Relaxed structures from a DFT study of atomic N adsorbed on W(110), with half a layer of O in threefold hollows (2×1)

They can include metastable forms and reference structures, such as a clean host or a free molecule. Learned potentials proposed many of the starting structures, and made any amorphous part.

A slab (NO8W64), relaxed in r2SCAN+rVV10 with the first 32 atoms held:
73
Lattice="10.9511 0 0 -3.6504 10.3248 0 0 0 25" pbc="T T F"
W 0.913 1.291 5
W 3.65 1.291 5
W 6.388 1.291 5
W 9.126 1.291 5
W 0 3.872 5
W 2.738 3.872 5
W 5.476 3.872 5
W 8.213 3.872 5
W -0.913 6.453 5
W 1.825 6.453 5
W 4.563 6.453 5
W 7.301 6.453 5
W -1.825 9.034 5
W 0.913 9.034 5
W 3.65 9.034 5
W 6.388 9.034 5
W 0 0 7.235
W 2.738 0 7.235
W 5.476 0 7.235
W 8.213 0 7.235
W -0.913 2.581 7.235
W 1.825 2.581 7.235
W 4.563 2.581 7.235
W 7.301 2.581 7.235
W -1.825 5.162 7.235
W 0.913 5.162 7.235
W 3.65 5.162 7.235
W 6.388 5.162 7.235
W -2.738 7.744 7.235
W 0 7.744 7.235
W 2.738 7.744 7.235
W 5.476 7.744 7.235
W 0.901 1.3 9.498
W 3.634 1.302 9.463
W 6.377 1.297 9.503
W 9.107 1.302 9.452
W -0.017 3.874 9.481
W 2.717 3.876 9.469
W 5.468 3.88 9.498
W 8.198 3.878 9.453
W -0.92 6.452 9.496
W 1.811 6.458 9.486
W 4.552 6.471 9.512
W 7.285 6.463 9.456
W -1.837 9.047 9.495
W 0.9 9.045 9.462
W 3.643 9.053 9.488
W 6.367 9.05 9.457
W 9.94 2.673 11.647
W 5.38 0.06 11.678
W 10.848 0.089 11.659
W 7.327 2.549 11.712
W 1.837 2.572 11.716
W 4.486 2.667 11.675
W 6.423 5.13 11.707
W 3.617 5.181 11.697
W 9.049 5.247 11.66
W 5.482 7.709 11.711
W -0.055 7.769 11.683
W 2.578 7.796 11.737
W 8.096 7.837 11.654
W -0.906 10.321 11.718
W 4.57 10.283 11.707
W 0.961 5.17 11.795
O 6.794 0.903 12.848
O 1.318 0.921 12.85
O 0.419 3.484 12.859
O 5.935 3.471 12.866
O -0.528 6.132 12.851
O 5.07 6.065 12.868
N 2.309 6.175 12.855
O -1.443 8.685 12.855
O 4.128 8.675 12.868

A slab (O8W64), relaxed in r2SCAN+rVV10 with the first 32 atoms held:
72
Lattice="10.9511 0 0 -3.6504 10.3248 0 0 0 25" pbc="T T F"
W 0.913 1.291 5
W 3.65 1.291 5
W 6.388 1.291 5
W 9.126 1.291 5
W 0 3.872 5
W 2.738 3.872 5
W 5.476 3.872 5
W 8.213 3.872 5
W -0.913 6.453 5
W 1.825 6.453 5
W 4.563 6.453 5
W 7.301 6.453 5
W -1.825 9.034 5
W 0.913 9.034 5
W 3.65 9.034 5
W 6.388 9.034 5
W 0 0 7.235
W 2.738 0 7.235
W 5.476 0 7.235
W 8.213 0 7.235
W -0.913 2.581 7.235
W 1.825 2.581 7.235
W 4.563 2.581 7.235
W 7.301 2.581 7.235
W -1.825 5.162 7.235
W 0.913 5.162 7.235
W 3.65 5.162 7.235
W 6.388 5.162 7.235
W -2.738 7.744 7.235
W 0 7.744 7.235
W 2.738 7.744 7.235
W 5.476 7.744 7.235
W 1.804 6.465 9.45
W 0.907 1.297 9.505
W 3.635 1.299 9.46
W 6.376 1.301 9.503
W 9.112 1.309 9.463
W -0.006 3.878 9.492
W 2.725 3.874 9.459
W 5.464 3.878 9.478
W 8.189 3.882 9.47
W -0.922 6.468 9.516
W 4.549 6.459 9.474
W 7.284 6.463 9.48
W -1.839 9.047 9.502
W 0.898 9.044 9.474
W 3.63 9.05 9.495
W 6.369 9.05 9.465
W 3.566 5.233 11.574
W 5.417 7.769 11.623
W 8.233 0.031 11.71
W 5.375 0.085 11.672
W 10.876 0.063 11.672
W 1.856 2.541 11.718
W 7.313 2.585 11.714
W 4.48 2.671 11.663
W 9.95 2.693 11.668
W 0.92 5.128 11.7
W 6.345 5.211 11.74
W 9.063 5.186 11.677
W 0.017 7.708 11.715
W 2.685 7.769 11.69
W 8.054 7.831 11.717
W -0.894 10.282 11.721
O 4.095 8.704 12.843
O 1.324 0.897 12.863
O 6.798 0.923 12.853
O 0.449 3.464 12.861
O 5.911 3.522 12.868
O -0.441 6.05 12.858
O 7.787 6.129 12.903
O -1.357 8.651 12.872

A slab (NO8W64), relaxed in rev-vdW-DF2 with the first 32 atoms held:
73
Lattice="10.9873 0 0 -3.6624 10.3589 0 0 0 25.0825" pbc="T T F"
W 0.916 1.295 5.017
W 3.662 1.295 5.017
W 6.409 1.295 5.017
W 9.156 1.295 5.017
W 0 3.885 5.017
W 2.747 3.885 5.017
W 5.494 3.885 5.017
W 8.24 3.885 5.017
W -0.916 6.474 5.017
W 1.831 6.474 5.017
W 4.578 6.474 5.017
W 7.325 6.474 5.017
W -1.831 9.064 5.017
W 0.916 9.064 5.017
W 3.662 9.064 5.017
W 6.409 9.064 5.017
W 0 0 7.259
W 2.747 0 7.259
W 5.494 0 7.259
W 8.24 0 7.259
W -0.916 2.59 7.259
W 1.831 2.59 7.259
W 4.578 2.59 7.259
W 7.325 2.59 7.259
W -1.831 5.179 7.259
W 0.916 5.179 7.259
W 3.662 5.179 7.259
W 6.409 5.179 7.259
W -2.747 7.77 7.259
W 0 7.77 7.259
W 2.747 7.77 7.259
W 5.494 7.77 7.259
W 0.907 1.3 9.531
W 3.644 1.303 9.485
W 6.396 1.305 9.528
W 9.142 1.311 9.489
W -0.007 3.892 9.523
W 2.729 3.886 9.476
W 5.475 3.891 9.515
W 8.217 3.893 9.494
W -0.928 6.489 9.542
W 1.817 6.482 9.488
W 4.568 6.48 9.517
W 7.307 6.487 9.519
W -1.846 9.079 9.529
W 0.892 9.079 9.489
W 3.65 9.077 9.525
W 6.39 9.082 9.487
W 8.248 0.019 11.745
W 5.384 0.082 11.705
W 10.893 0.062 11.706
W 1.851 2.562 11.738
W 7.338 2.58 11.748
W 4.482 2.7 11.679
W 9.987 2.698 11.71
W 0.933 5.152 11.735
W 9.115 5.201 11.715
W 3.61 5.27 11.713
W 0.005 7.74 11.748
W 5.425 7.774 11.741
W 2.624 7.869 11.7
W 8.067 7.861 11.745
W -0.912 10.319 11.747
W 6.423 5.184 11.801
N 4.922 6.181 12.847
O 1.327 0.907 12.894
O 6.804 0.93 12.892
O 0.462 3.487 12.909
O 5.946 3.492 12.91
O -0.431 6.09 12.906
O 7.849 6.153 12.95
O -1.372 8.687 12.909
O 4.03 8.76 12.887

A slab (NO8W64), relaxed in vdW-DF2 with the first 32 atoms held:
73
Lattice="11.2424 0 0 -3.7475 10.5994 0 0 0 25.665" pbc="T T F"
W 0.937 1.325 5.133
W 3.747 1.325 5.133
W 6.558 1.325 5.133
W 9.369 1.325 5.133
W 0 3.975 5.133
W 2.811 3.975 5.133
W 5.622 3.975 5.133
W 8.431 3.975 5.133
W -0.937 6.625 5.133
W 1.873 6.625 5.133
W 4.684 6.625 5.133
W 7.495 6.625 5.133
W -1.874 9.274 5.133
W 0.937 9.274 5.133
W 3.747 9.274 5.133
W 6.558 9.274 5.133
W 0 0 7.428
W 2.811 0 7.428
W 5.622 0 7.428
W 8.431 0 7.428
W -0.937 2.65 7.428
W 1.873 2.65 7.428
W 4.684 2.65 7.428
W 7.495 2.65 7.428
W -1.874 5.299 7.428
W 0.937 5.299 7.428
W 3.747 5.299 7.428
W 6.558 5.299 7.428
W -2.811 7.95 7.428
W 0 7.95 7.428
W 2.811 7.95 7.428
W 5.622 7.95 7.428
W 3.729 1.333 9.706
W 9.356 1.341 9.714
W -0.005 3.983 9.749
W 2.792 3.975 9.693
W 5.602 3.982 9.739
W 8.408 3.981 9.714
W 1.861 6.631 9.712
W 4.677 6.63 9.74
W 7.477 6.637 9.745
W 0.912 9.29 9.71
W 3.737 9.288 9.749
W 6.537 9.293 9.706
W 0.931 1.329 9.757
W 6.547 1.335 9.752
W -0.947 6.638 9.769
W -1.888 9.289 9.755
W 4.573 2.765 11.947
W 8.458 0.011 12.024
W 5.501 0.083 11.979
W 11.14 0.051 11.985
W 1.912 2.615 12.015
W 7.524 2.631 12.025
W 10.209 2.771 11.986
W 0.976 5.265 12.012
W 9.324 5.304 11.988
W 3.696 5.392 11.989
W 0.021 7.911 12.026
W 5.557 7.941 12.017
W 2.668 8.058 11.972
W 8.227 8.055 12.019
W -0.913 10.551 12.027
W 6.588 5.291 12.08
N 5.038 6.313 13.122
O 1.353 0.918 13.172
O 6.962 0.938 13.171
O 0.481 3.554 13.192
O 6.088 3.56 13.189
O -0.431 6.221 13.181
O 8.043 6.295 13.236
O -1.393 8.882 13.188
O 4.125 8.952 13.167

A slab (NO8W64), relaxed in RPBE with the first 32 atoms held:
73
Lattice="11.0749 0 0 -3.6916 10.4415 0 0 0 25.2825" pbc="T T F"
W 0.923 1.306 5.056
W 3.691 1.306 5.056
W 6.46 1.306 5.056
W 9.229 1.306 5.056
W 0 3.916 5.056
W 2.769 3.916 5.056
W 5.538 3.916 5.056
W 8.306 3.916 5.056
W -0.923 6.526 5.056
W 1.846 6.526 5.056
W 4.615 6.526 5.056
W 7.383 6.526 5.056
W -1.846 9.136 5.056
W 0.923 9.136 5.056
W 3.691 9.136 5.056
W 6.46 9.136 5.056
W 0 0 7.317
W 2.769 0 7.317
W 5.538 0 7.317
W 8.306 0 7.317
W -0.923 2.61 7.317
W 1.846 2.61 7.317
W 4.615 2.61 7.317
W 7.384 2.61 7.317
W -1.846 5.22 7.317
W 0.923 5.22 7.317
W 3.691 5.22 7.317
W 6.46 5.22 7.317
W -2.769 7.831 7.317
W 0 7.831 7.317
W 2.769 7.831 7.317
W 5.538 7.831 7.317
W 0.915 1.31 9.608
W 3.672 1.314 9.562
W 6.448 1.315 9.605
W 9.215 1.321 9.567
W -0.007 3.924 9.601
W 2.75 3.916 9.553
W 5.518 3.923 9.592
W 8.282 3.924 9.573
W -0.935 6.541 9.62
W 1.832 6.533 9.566
W 4.605 6.532 9.593
W 7.366 6.538 9.597
W 3.68 9.15 9.602
W -1.86 9.15 9.607
W 0.899 9.152 9.567
W 6.441 9.154 9.565
W 8.316 0.013 11.84
W 5.43 0.083 11.793
W 10.983 0.059 11.795
W 1.865 2.58 11.832
W 7.396 2.595 11.842
W 4.519 2.723 11.766
W 10.067 2.722 11.798
W 0.94 5.191 11.829
W 9.187 5.244 11.81
W 3.645 5.313 11.803
W 0.008 7.799 11.843
W 5.47 7.827 11.838
W 2.648 7.933 11.788
W 8.134 7.919 11.835
W -0.918 10.398 11.841
W 6.475 5.22 11.894
N 4.963 6.222 12.948
O 1.341 0.905 12.999
O 6.864 0.927 12.997
O 0.47 3.507 13.014
O 6.001 3.511 13.017
O -0.424 6.134 13.012
O -1.372 8.752 13.016
O 4.069 8.82 12.993
O 7.916 6.193 13.058
